Relaxed structures: P-3m1 MgO2H2(0001) on P63/mmc WS2(0001)

1 cell of MgO2H2(0001) on 1 of WS2(0001), with [1-210] along [11-20]; the film is strained by +1.5% and +1.5% in the plane and −0.3% along its normal. The learned potential PET-MAD placed the film on the substrate, for up to three pairs of terminations. DFT then relaxed up to 6 Å on each side of the interface, with the rest of the substrate held and the rest of the film rigid, and the same atoms of each slab alone.

The interface (8 H, 4 Mg, 8 O, 8 S and 4 W atoms), relaxed in r2SCAN+rVV10:
32
Lattice="3.1674 0 0 -1.5837 2.7431 0 0 0 56" pbc="T T F"
S 1.585 0.913 7.276
W -0.001 1.827 8.838
S 1.584 0.914 10.4
S 0 1.829 13.453
W 1.584 0.914 15.014
S 0 1.829 16.576
S 1.584 0.914 19.662
W 0 1.829 21.224
S 1.584 0.914 22.786
S -1.573 2.738 25.842
W 0.011 1.823 27.402
S -1.573 2.737 28.966
H 0.02 1.799 31.059
O 0.019 1.8 32.016
Mg 1.603 0.885 33.029
O -1.564 2.714 34.06
H -1.564 2.713 35.021
H 0.019 1.799 35.625
O 0.02 1.799 36.587
Mg 1.603 0.885 37.614
O -1.564 2.713 38.641
H -1.564 2.713 39.606
H 0.02 1.799 40.18
O 0.02 1.799 41.146
Mg 1.603 0.885 42.173
O -1.564 2.713 43.2
H -1.564 2.713 44.165
H 0.023 1.798 44.788
O 0.027 1.802 45.748
Mg 1.608 0.885 46.783
O -1.559 2.715 47.794
H -1.552 2.716 48.75

The slab of P63/mmc WS2(0001) alone (8 S and 4 W atoms), relaxed in r2SCAN+rVV10:
12
Lattice="3.1674 0 0 -1.5837 2.7431 0 0 0 35.84" pbc="T T F"
S 1.585 0.913 7.098
W -0.001 1.827 8.659
S 1.584 0.914 10.222
S 0 1.829 13.274
W 1.584 0.914 14.836
S 0 1.829 16.398
S 1.584 0.914 19.484
W 0 1.829 21.046
S 1.584 0.914 22.608
S 0.001 0 25.618
W 0.001 1.828 27.179
S 0.001 0 28.742

The strained slab of P-3m1 MgO2H2(0001) alone (8 H, 4 Mg and 8 O atoms), relaxed in r2SCAN+rVV10:
20
Lattice="3.1674 0 0 -1.5837 2.7431 0 0 0 30.72" pbc="T T F"
H 0.023 1.794 6.501
O 0.022 1.796 7.457
Mg 1.605 0.881 8.478
O -1.562 2.71 9.509
H -1.564 2.711 10.47
H 0.019 1.799 11.092
O 0.02 1.8 12.054
Mg 1.604 0.885 13.081
O -1.563 2.714 14.108
H -1.563 2.714 15.074
H 0.02 1.799 15.647
O 0.02 1.8 16.613
Mg 1.604 0.885 17.64
O -1.563 2.714 18.667
H -1.563 2.714 19.633
H 0.024 1.799 20.256
O 0.028 1.802 21.215
Mg 1.609 0.886 22.25
O -1.558 2.716 23.262
H -1.551 2.717 24.217
